Relaxed structures from a DFT study of the Si-terminated fluorite CoSi2(111) / 4 atomic planes of bcc W(110) / Si-terminated fluorite CoSi2(111) junction

They can include metastable forms and reference structures, such as a clean host or a free molecule. Learned potentials proposed many of the starting structures, and made any amorphous part.

The stack (Co64Si128W60), relaxed in r2SCAN under constraints:
252
Lattice="10.093 0 0 -1.5109 9.9788 0 0 0 46" pbc="T T F"
Si 5.741 0.808 6.5
Si 9.337 2.055 6.5
Si 2.84 3.302 6.5
Si 6.436 4.55 6.5
Si -0.061 5.797 6.5
Si 3.535 7.044 6.5
Si 7.131 8.292 6.5
Si 0.634 9.539 6.5
Co 3.578 1.227 7.237
Co 7.175 2.474 7.237
Co 0.677 3.722 7.237
Co 4.274 4.969 7.237
Co 7.87 6.216 7.237
Co 1.373 7.464 7.237
Co 4.969 8.711 7.237
Co 8.565 9.958 7.237
Si 7.913 0.399 7.974
Si 1.416 1.646 7.974
Si 5.012 2.894 7.974
Si 8.608 4.141 7.974
Si 2.111 5.388 7.974
Si 5.707 6.636 7.974
Si -0.79 7.883 7.974
Si 2.806 9.13 7.974
Si 3.58 1.229 9.538
Si 7.176 2.476 9.538
Si 0.679 3.723 9.538
Si 4.275 4.971 9.538
Si 7.871 6.218 9.538
Si 1.374 7.466 9.538
Si 4.97 8.713 9.538
Si 8.566 9.96 9.538
Co 7.915 0.401 10.275
Co 1.417 1.648 10.275
Co 5.014 2.896 10.275
Co 8.61 4.143 10.275
Co 2.113 5.39 10.275
Co 5.709 6.638 10.275
Co -0.788 7.885 10.275
Co 2.808 9.132 10.275
Si 5.752 0.82 11.012
Si 9.348 2.068 11.012
Si 2.851 3.315 11.012
Si 6.447 4.562 11.012
Si -0.05 5.81 11.012
Si 3.546 7.057 11.012
Si 7.142 8.304 11.012
Si 0.645 9.552 11.012
Si 7.898 0.39 12.567
Si 1.455 1.669 12.568
Si 5.013 2.9 12.579
Si 8.615 4.192 12.568
Si 2.122 5.412 12.581
Si 5.681 6.648 12.574
Si -0.793 7.893 12.579
Si 2.813 9.115 12.574
Co 5.726 0.793 13.342
Co 9.365 2.095 13.254
Co 2.862 3.353 13.332
Co 6.443 4.597 13.32
Co -0.022 5.833 13.333
Co 7.114 8.279 13.342
Co 0.674 9.559 13.32
Co 3.541 7.059 13.351
Si 10.084 0.002 13.92
Si 7.191 2.489 13.922
Si 3.578 1.27 14.087
Si 0.69 3.74 14.065
Si 4.3 4.997 14.119
Si 7.909 6.224 14.089
Si 1.392 7.496 14.119
Si 4.965 8.709 14.131
Si 9.349 2.07 15.481
Si 5.707 0.772 15.598
Si 2.852 3.348 15.578
Si 6.493 4.537 15.568
Si -0.018 5.817 15.578
Si 3.551 7.066 15.607
Si 7.101 8.254 15.598
Si 0.612 9.594 15.568
Co 7.172 2.418 16.155
Co 8.508 9.951 16.152
Co 3.489 1.392 16.485
Co 0.693 3.74 16.454
Co 8.047 6.152 16.488
Co 4.293 5.009 16.571
Co 1.405 7.489 16.571
Co 4.895 8.626 16.613
Si 2.108 5.386 16.819
Si 7.942 0.434 16.922
Si 5.12 2.911 16.945
Si -0.793 7.998 16.948
Si 1.215 1.61 17.003
Si 8.602 3.936 17.003
Si 5.957 6.508 16.978
Si 2.639 9.357 16.979
W 2.576 3.543 18.704
W 0.218 5.571 18.704
W 9.839 0.215 18.899
W 7.45 2.271 18.906
W -0.031 2.894 18.978
W 2.814 6.2 19.044
W 2.374 0.844 19.086
W 4.89 1.562 19.086
W 5.131 4.3 19.098
W 7.673 4.963 19.088
W 8.01 7.559 19.09
W 0.586 8.209 19.098
W 5.719 9.577 19.144
W 5.346 6.965 19.222
W 3.191 8.821 19.221
W 1.408 4.565 21.15
W 1.149 1.901 21.21
W 8.905 3.912 21.213
W 8.641 1.242 21.275
W 3.74 2.574 21.256
W 6.321 3.232 21.316
W 3.991 5.231 21.343
W -0.911 6.572 21.256
W 1.676 7.22 21.34
W -0.648 9.225 21.316
W 6.059 0.572 21.383
W 6.571 5.905 21.383
W 6.856 8.567 21.383
W 1.958 9.872 21.382
W 4.268 7.893 21.483
W -0.03 2.895 23.482
W 2.553 3.568 23.476
W 0.251 5.55 23.476
W 9.801 0.25 23.576
W 2.296 0.903 23.556
W 4.888 1.58 23.598
W 7.487 2.237 23.576
W 5.156 4.238 23.619
W 7.744 4.898 23.557
W 8.026 7.559 23.597
W 0.523 8.222 23.618
W 2.84 6.229 23.682
W 5.705 9.563 23.694
W 5.427 6.894 23.764
W 3.107 8.889 23.762
W 1.128 1.902 25.717
W 3.641 2.627 25.707
W 8.907 3.893 25.714
W 1.351 4.501 25.748
W -0.845 6.486 25.708
W 6.03 0.635 25.899
W 6.288 3.258 25.872
W 6.922 8.549 25.897
W -0.617 9.196 25.874
W 8.655 1.261 25.991
W 3.949 5.264 25.975
W 6.601 5.887 25.97
W 1.716 7.179 25.97
W 1.935 9.898 25.966
W 4.295 7.926 26.282
Si 4.666 2.202 27.858
Si 8.676 7.441 27.86
Si 5.952 9.85 27.916
Si 0.782 1 27.958
Si 8.064 3.416 27.955
Si 1.679 4.886 28.083
Si 5.168 6.053 28.097
Si 2.308 8.509 28.094
Co 2.353 2.738 28.293
Co -0.548 5.231 28.291
Co 5.251 0.151 28.469
Co 5.938 3.991 28.481
Co 3.061 6.493 28.53
Co 6.559 7.708 28.471
Co 0.157 8.967 28.49
Co 8.823 1.456 28.764
Si 3.068 0.687 29.281
Si 0.185 3.149 29.284
Si 3.789 4.338 29.326
Si 7.412 5.629 29.279
Si 0.821 6.891 29.326
Si 6.651 1.873 29.367
Si 4.483 8.146 29.379
Si 8.049 9.351 29.371
Si 5.232 0.21 30.845
Si 2.333 2.724 30.779
Si 5.939 3.961 30.842
Si -0.555 5.208 30.778
Si 6.62 7.697 30.846
Si 0.13 8.958 30.846
Si 3.034 6.459 30.859
Si 8.835 1.466 30.982
Co 3.072 0.66 31.545
Co 7.389 5.625 31.544
Co 6.644 1.885 31.604
Co 0.198 3.16 31.559
Co 3.767 4.368 31.575
Co 0.86 6.868 31.575
Co 4.461 8.115 31.614
Co 8.068 9.34 31.607
Si 0.92 1.064 32.325
Si 4.489 2.307 32.328
Si 8.114 3.556 32.324
Si 1.618 4.806 32.323
Si 5.221 6.027 32.316
Si 8.809 7.27 32.328
Si 2.287 8.552 32.317
Si 5.894 9.778 32.337
Si 3.078 0.645 33.888
Si 6.674 1.892 33.888
Si 0.177 3.14 33.888
Si 3.773 4.387 33.888
Si 7.369 5.634 33.888
Si 0.872 6.882 33.888
Si 4.468 8.129 33.888
Si 8.064 9.377 33.888
Co 0.915 1.064 34.626
Co 4.511 2.312 34.626
Co 8.107 3.559 34.626
Co 1.61 4.806 34.626
Co 5.206 6.054 34.626
Co 8.802 7.301 34.626
Co 2.305 8.549 34.626
Co 5.901 9.796 34.626
Si 5.25 0.236 35.363
Si 8.846 1.484 35.363
Si 2.349 2.731 35.363
Si 5.945 3.979 35.363
Si -0.552 5.226 35.363
Si 3.044 6.473 35.363
Si 6.64 7.721 35.363
Si 0.143 8.968 35.363
Si 0.917 1.066 36.926
Si 4.513 2.314 36.926
Si 8.109 3.561 36.926
Si 1.612 4.808 36.926
Si 5.208 6.056 36.926
Si 8.804 7.303 36.926
Si 2.307 8.55 36.926
Si 5.903 9.798 36.926
Co 5.251 0.238 37.663
Co 8.847 1.486 37.663
Co 2.35 2.733 37.663
Co 5.946 3.98 37.663
Co -0.551 5.228 37.663
Co 3.045 6.475 37.663
Co 6.641 7.722 37.663
Co 0.144 8.97 37.663
Si 3.089 0.658 38.4
Si 6.685 1.905 38.4
Si 0.188 3.152 38.4
Si 3.784 4.4 38.4
Si 7.38 5.647 38.4
Si 0.883 6.894 38.4
Si 4.479 8.142 38.4
Si 8.075 9.389 38.4

The stack (Co65Si130W60), relaxed in r2SCAN under constraints:
255
Lattice="10.093 0 0 -1.5109 9.9788 0 0 0 46" pbc="T T F"
Si 5.741 0.808 6.5
Si 9.337 2.055 6.5
Si 2.84 3.302 6.5
Si 6.436 4.55 6.5
Si -0.061 5.797 6.5
Si 3.535 7.044 6.5
Si 7.131 8.292 6.5
Si 0.634 9.539 6.5
Co 3.578 1.227 7.237
Co 7.175 2.474 7.237
Co 0.677 3.722 7.237
Co 4.274 4.969 7.237
Co 7.87 6.216 7.237
Co 1.373 7.464 7.237
Co 4.969 8.711 7.237
Co 8.565 9.958 7.237
Si 7.913 0.399 7.974
Si 1.416 1.646 7.974
Si 5.012 2.894 7.974
Si 8.608 4.141 7.974
Si 2.111 5.388 7.974
Si 5.707 6.636 7.974
Si -0.79 7.883 7.974
Si 2.806 9.13 7.974
Si 3.58 1.229 9.538
Si 7.176 2.476 9.538
Si 0.679 3.723 9.538
Si 4.275 4.971 9.538
Si 7.871 6.218 9.538
Si 1.374 7.466 9.538
Si 4.97 8.713 9.538
Si 8.566 9.96 9.538
Co 7.915 0.401 10.275
Co 1.417 1.648 10.275
Co 5.014 2.896 10.275
Co 8.61 4.143 10.275
Co 2.113 5.39 10.275
Co 5.709 6.638 10.275
Co -0.788 7.885 10.275
Co 2.808 9.132 10.275
Si 5.752 0.82 11.012
Si 9.348 2.068 11.012
Si 2.851 3.315 11.012
Si 6.447 4.562 11.012
Si -0.05 5.81 11.012
Si 3.546 7.057 11.012
Si 7.142 8.304 11.012
Si 0.645 9.552 11.012
Si 7.909 0.405 12.578
Si 1.42 1.625 12.574
Si 4.994 2.882 12.566
Si 8.646 4.159 12.569
Si 2.107 5.391 12.579
Si 5.71 6.685 12.569
Si -0.782 7.902 12.58
Si 2.776 9.14 12.575
Co 5.722 0.792 13.337
Co 9.375 2.069 13.324
Co 2.821 3.285 13.34
Co 6.462 4.588 13.252
Co -0.042 5.843 13.336
Co 3.536 7.088 13.321
Co 7.169 8.324 13.335
Co 0.635 9.547 13.354
Si 7.18 2.495 13.918
Si 4.289 4.982 13.918
Si -0.001 0.007 14.124
Si 3.572 1.221 14.125
Si 0.673 3.761 14.09
Si 7.879 6.231 14.068
Si 1.394 7.487 14.124
Si 5.005 8.716 14.087
Si 6.446 4.561 15.479
Si 5.71 0.768 15.591
Si 9.312 2.104 15.573
Si 2.807 3.266 15.591
Si -0.051 5.839 15.583
Si 3.587 7.027 15.569
Si 7.17 8.311 15.582
Si 0.644 9.551 15.611
Co 7.114 2.464 16.149
Co 4.272 4.908 16.151
Co 0.582 3.882 16.494
Co 7.88 6.229 16.462
Co 5.136 8.641 16.481
Co 0.013 0.002 16.59
Co 3.504 1.137 16.598
Co 1.386 7.498 16.586
Si -0.802 7.873 16.831
Si 5.036 2.922 16.92
Si 7.897 0.512 16.953
Si 1.262 1.871 16.967
Si 8.399 4.097 17.006
Si 2.226 5.392 16.953
Si 5.698 6.425 17.001
Si 3.051 9.008 16.97
W -0.339 6.013 18.715
W 7.398 8.036 18.74
W 6.916 2.684 18.898
W 4.524 4.743 18.902
W 7.146 5.368 18.985
W 6.606 0.051 19.09
W 9.265 0.699 19.111
W 4.307 2.073 19.136
W 9.544 3.317 19.092
W 1.965 4.028 19.084
W 2.208 6.769 19.101
W 4.758 7.437 19.084
W -0.108 8.665 19.061
W 1.772 1.314 19.212
W 2.425 9.435 19.214
W 8.327 4.372 21.216
W 5.984 6.384 21.219
W 8.581 7.041 21.178
W 8.038 1.716 21.328
W 5.72 3.713 21.27
W 0.813 5.046 21.275
W 3.392 5.698 21.308
W 6.262 9.043 21.277
W 5.449 1.06 21.388
W 0.549 2.364 21.385
W 3.134 3.041 21.395
W 1.062 7.702 21.358
W 3.646 8.382 21.364
W -1.249 9.688 21.361
W 2.851 0.385 21.47
W 7.151 5.365 23.458
W -0.365 6.052 23.54
W 4.814 7.376 23.513
W 7.43 8.021 23.534
W 6.616 0.046 23.617
W 9.228 0.674 23.63
W 6.892 2.697 23.573
W 9.484 3.378 23.563
W 1.968 4.053 23.636
W 4.546 4.698 23.575
W 2.206 6.727 23.585
W 1.702 1.382 23.729
W 4.296 2.049 23.713
W -0.096 8.707 23.748
W 2.507 9.386 23.705
W 5.977 6.336 25.6
W 8.307 4.425 25.706
W 8.128 1.619 25.816
W 5.748 3.659 25.828
W 0.795 5.139 25.844
W 3.347 5.766 25.778
W 3.667 8.342 25.84
W 6.312 8.966 25.834
W 0.534 2.404 25.883
W 8.517 7.119 25.874
W 2.847 0.417 26.018
W 0.977 7.784 26.022
W 5.523 1.014 26.129
W 3.117 3.071 26.124
W -1.283 9.776 26.732
Si 7.559 3.092 27.692
Si -0.359 4.027 27.747
Co 4.604 4.96 27.713
Si 7.028 5.608 27.685
Si 5.212 7.352 27.667
Si 1.708 1.685 28.049
Si 2.269 5.125 28.037
Si 7.838 0.266 28.083
Si 5.004 2.615 28.141
Si 2.828 9.227 28.054
Si -0.607 7.658 28.2
Co 9.469 1.903 28.527
Co 7.232 8.081 28.536
Co 0.667 9.509 28.659
Co 3.441 7.01 28.828
Co 5.817 0.682 29.034
Co 3.036 3.238 28.966
Co 0.291 5.727 29
Co 6.42 4.169 29.217
Si -1.479 9.825 29.532
Si 3.649 1.106 29.721
Si 8.114 6.036 29.74
Si 1.463 7.557 29.711
Si 5.027 8.611 29.724
Si 0.906 3.568 29.763
Si 7.337 2.185 29.851
Si 4.331 4.969 29.876
Si 9.478 1.947 31.127
Si 7.237 8.14 31.06
Si 0.715 9.47 31.14
Si 3.615 6.975 31.208
Si 5.836 0.692 31.306
Si 2.99 3.204 31.28
Si 0.1 5.694 31.269
Si 6.576 4.455 31.4
Co -1.452 9.841 31.824
Co 5.117 8.576 31.948
Co 3.668 1.098 31.984
Co 7.339 2.345 32.031
Co 0.792 3.582 31.973
Co 4.385 4.904 32.049
Co 8.015 6.134 31.967
Co 1.475 7.415 31.974
Si 8.049 0.246 32.724
Si 1.501 1.5 32.717
Si 5.125 2.769 32.745
Si 8.754 4.043 32.741
Si 2.201 5.301 32.733
Si 5.856 6.549 32.741
Si -0.686 7.816 32.708
Si 2.945 9.02 32.733
Si 3.697 1.123 34.287
Si 7.293 2.371 34.287
Si 0.796 3.618 34.287
Si 4.392 4.865 34.287
Si 7.988 6.113 34.287
Si 1.491 7.36 34.287
Si 5.087 8.608 34.287
Si -1.41 9.855 34.287
Co 8.032 0.295 35.024
Co 1.535 1.543 35.024
Co 5.131 2.79 35.024
Co 8.727 4.038 35.024
Co 2.23 5.285 35.024
Co 5.826 6.532 35.024
Co -0.671 7.78 35.024
Co 2.925 9.027 35.024
Si 5.869 0.715 35.762
Si 9.465 1.962 35.762
Si 2.968 3.21 35.762
Si 6.564 4.457 35.762
Si 0.067 5.704 35.762
Si 3.663 6.952 35.762
Si 7.259 8.199 35.762
Si 0.762 9.446 35.762
Si 8.033 0.297 37.325
Si 1.536 1.545 37.325
Si 5.132 2.792 37.325
Si 8.728 4.039 37.325
Si 2.231 5.287 37.325
Si 5.827 6.534 37.325
Si -0.67 7.781 37.325
Si 2.926 9.029 37.325
Co 5.871 0.717 38.062
Co 9.467 1.964 38.062
Co 2.97 3.211 38.062
Co 6.566 4.459 38.062
Co 0.069 5.706 38.062
Co 3.665 6.953 38.062
Co 7.261 8.201 38.062
Co 0.764 9.448 38.062
Si 3.708 1.136 38.799
Si 7.304 2.383 38.799
Si 0.807 3.631 38.799
Si 4.403 4.878 38.799
Si 7.999 6.126 38.799
Si 1.502 7.373 38.799
Si 5.098 8.62 38.799
Si -1.399 9.868 38.799

The stack (Co64Si128W60), relaxed in r2SCAN under constraints:
252
Lattice="10.093 0 0 -1.5109 9.9788 0 0 0 46" pbc="T T F"
Si 5.741 0.808 6.5
Si 9.337 2.055 6.5
Si 2.84 3.302 6.5
Si 6.436 4.55 6.5
Si -0.061 5.797 6.5
Si 3.535 7.044 6.5
Si 7.131 8.292 6.5
Si 0.634 9.539 6.5
Co 3.578 1.227 7.237
Co 7.175 2.474 7.237
Co 0.677 3.722 7.237
Co 4.274 4.969 7.237
Co 7.87 6.216 7.237
Co 1.373 7.464 7.237
Co 4.969 8.711 7.237
Co 8.565 9.958 7.237
Si 7.913 0.399 7.974
Si 1.416 1.646 7.974
Si 5.012 2.894 7.974
Si 8.608 4.141 7.974
Si 2.111 5.388 7.974
Si 5.707 6.636 7.974
Si -0.79 7.883 7.974
Si 2.806 9.13 7.974
Si 3.58 1.229 9.538
Si 7.176 2.476 9.538
Si 0.679 3.723 9.538
Si 4.275 4.971 9.538
Si 7.871 6.218 9.538
Si 1.374 7.466 9.538
Si 4.97 8.713 9.538
Si 8.566 9.96 9.538
Co 7.915 0.401 10.275
Co 1.417 1.648 10.275
Co 5.014 2.896 10.275
Co 8.61 4.143 10.275
Co 2.113 5.39 10.275
Co 5.709 6.638 10.275
Co -0.788 7.885 10.275
Co 2.808 9.132 10.275
Si 5.752 0.82 11.012
Si 9.348 2.068 11.012
Si 2.851 3.315 11.012
Si 6.447 4.562 11.012
Si -0.05 5.81 11.012
Si 3.546 7.057 11.012
Si 7.142 8.304 11.012
Si 0.645 9.552 11.012
Si 7.863 0.388 12.546
Si -0.79 7.893 12.545
Si 1.44 1.656 12.555
Si 5.016 2.884 12.57
Si 8.599 4.14 12.56
Si 2.158 5.429 12.579
Si 5.712 6.639 12.583
Si 2.805 9.143 12.586
Co 9.33 2.01 13.283
Co 2.882 3.335 13.322
Co -0.028 5.835 13.283
Co 7.146 8.325 13.325
Co 0.641 9.543 13.346
Co 5.742 0.814 13.355
Co 6.429 4.539 13.352
Co 3.582 7.098 13.382
Si 0.691 3.74 13.951
Si 7.891 6.209 13.983
Si 8.585 9.947 13.976
Si 3.594 1.246 14.082
Si 7.121 2.482 14.107
Si 4.293 5.01 14.115
Si 1.409 7.471 14.094
Si 5.006 8.761 14.164
Si 9.206 2.176 15.379
Si -0.008 5.815 15.513
Si 7.134 8.239 15.533
Si 5.755 0.867 15.641
Si 2.848 3.383 15.556
Si 6.412 4.514 15.639
Si 3.591 7.116 15.645
Si 0.682 9.528 15.58
Co 0.651 3.743 16.208
Co 7.893 6.19 16.244
Co 3.522 1.199 16.428
Co 4.232 5.113 16.549
Co 1.433 7.513 16.515
Co 7.07 2.49 16.592
Co 5.109 8.856 16.694
Si 2.876 9.156 16.916
Si 8.683 4.253 17.011
Si 5.784 6.678 16.967
Si 1.552 1.92 17.126
Si 4.808 3.013 17.075
Si 1.992 5.339 17.073
Si -0.709 7.611 17.17
Si 7.712 9.757 17.217
Co 9.422 2.009 17.441
W 3.571 7.188 18.701
W 0.716 3.88 18.994
W 1.279 9.19 19.037
W 3.319 4.512 19.132
W 5.86 5.247 19.117
W 8.437 5.907 19.086
W 0.946 6.558 19.114
W 6.132 7.96 19.149
W 3.855 9.873 19.116
W 7.901 0.606 19.19
W 3.081 1.853 19.183
W 8.165 3.24 19.239
W 0.497 1.182 19.34
W 5.669 2.522 19.277
W 8.729 8.589 19.297
W 2.147 5.56 21.321
W 4.713 6.23 21.314
W 2.414 8.218 21.318
W 1.871 2.891 21.432
W 7.03 4.231 21.444
W -0.449 4.888 21.366
W 7.311 6.893 21.4
W -0.163 7.554 21.425
W 4.973 8.874 21.387
W 1.639 0.219 21.517
W 4.186 0.886 21.472
W 6.773 1.552 21.494
W 9.373 2.233 21.453
W 4.44 3.547 21.456
W 7.576 9.562 21.492
W 0.708 3.915 23.638
W 8.479 5.896 23.599
W 6.148 7.876 23.645
W 7.922 0.569 23.722
W 8.191 3.228 23.689
W 3.3 4.565 23.684
W 5.869 5.214 23.664
W 1 6.573 23.661
W 3.55 7.216 23.69
W 8.762 8.563 23.711
W 0.432 1.231 23.776
W 3.015 1.897 23.792
W 5.596 2.555 23.769
W 1.247 9.215 23.832
W 3.821 9.861 23.77
W -0.523 4.965 25.833
W 7.38 6.826 25.833
W 1.797 2.956 25.929
W 7.027 4.212 25.906
W 2.077 5.578 25.907
W 4.719 6.234 25.927
W 5.043 8.82 25.921
W 7.596 9.484 25.928
W 4.18 0.9 26.028
W 9.373 2.246 25.958
W -0.169 7.583 25.962
W 6.794 1.531 26.122
W 4.412 3.589 26.123
W 1.573 0.261 26.329
W 2.412 8.22 26.256
Si 2.934 2.161 28.016
Si 4.121 9.804 28.018
Si 9.126 0.861 28.081
Si 6.293 3.332 28.108
Si -0.03 4.382 28.072
Si 3.438 5.748 28.067
Si 6.784 7.209 28.093
Si 0.536 8.361 28.192
Co 7.829 5.111 28.445
Co 1.225 6.251 28.426
Co 8.439 8.733 28.436
Co 0.662 2.377 28.538
Co 3.454 0.028 28.563
Co 4.695 7.59 28.556
Co 7.067 1.343 28.862
Co 4.217 3.792 28.873
Si 1.295 0.416 29.441
Si 8.526 2.984 29.44
Si 5.619 5.481 29.444
Si -0.91 6.683 29.414
Si 2.656 7.923 29.44
Si 4.89 1.693 29.54
Si 2.024 4.155 29.451
Si 6.237 9.208 29.455
Si 0.572 2.497 30.938
Si 7.763 5.035 30.907
Si 1.245 6.251 30.9
Si 4.822 7.52 30.943
Si 8.432 8.749 30.901
Si 3.459 0.026 30.956
Si 7.05 1.276 31.099
Si 4.158 3.765 31.106
Co 1.286 0.414 31.688
Co 8.517 2.97 31.688
Co 1.963 4.19 31.7
Co 5.614 5.465 31.693
Co -0.9 6.69 31.67
Co 2.658 7.913 31.688
Co 6.291 9.149 31.704
Co 4.877 1.671 31.768
Si 9.23 0.865 32.446
Si 3.427 5.853 32.447
Si 7.051 7.097 32.45
Si 0.516 8.336 32.444
Si 2.693 2.098 32.456
Si 6.343 3.373 32.458
Si -0.175 4.632 32.45
Si 4.116 9.553 32.455
Si 1.296 0.45 34.012
Si 4.892 1.697 34.012
Si 8.488 2.944 34.012
Si 1.991 4.192 34.012
Si 5.587 5.439 34.012
Si -0.91 6.686 34.012
Si 2.686 7.934 34.012
Si 6.282 9.181 34.012
Co 9.226 0.869 34.749
Co 2.729 2.116 34.749
Co 6.325 3.364 34.749
Co -0.172 4.611 34.749
Co 3.424 5.858 34.749
Co 7.02 7.106 34.749
Co 0.523 8.353 34.749
Co 4.119 9.601 34.749
Si 3.468 0.041 35.486
Si 7.064 1.288 35.486
Si 0.567 2.536 35.486
Si 4.163 3.783 35.486
Si 7.759 5.03 35.486
Si 1.262 6.278 35.486
Si 4.858 7.525 35.486
Si 8.454 8.773 35.486
Si 9.228 0.871 37.05
Si 2.731 2.118 37.05
Si 6.327 3.366 37.05
Si -0.17 4.613 37.05
Si 3.426 5.86 37.05
Si 7.022 7.108 37.05
Si 0.525 8.355 37.05
Si 4.121 9.602 37.05
Co 3.469 0.043 37.787
Co 7.065 1.29 37.787
Co 0.568 2.538 37.787
Co 4.164 3.785 37.787
Co 7.76 5.032 37.787
Co 1.263 6.28 37.787
Co 4.859 7.527 37.787
Co 8.455 8.774 37.787
Si 1.307 0.462 38.524
Si 4.903 1.71 38.524
Si 8.499 2.957 38.524
Si 2.002 4.204 38.524
Si 5.598 5.452 38.524
Si -0.899 6.699 38.524
Si 2.697 7.946 38.524
Si 6.293 9.194 38.524
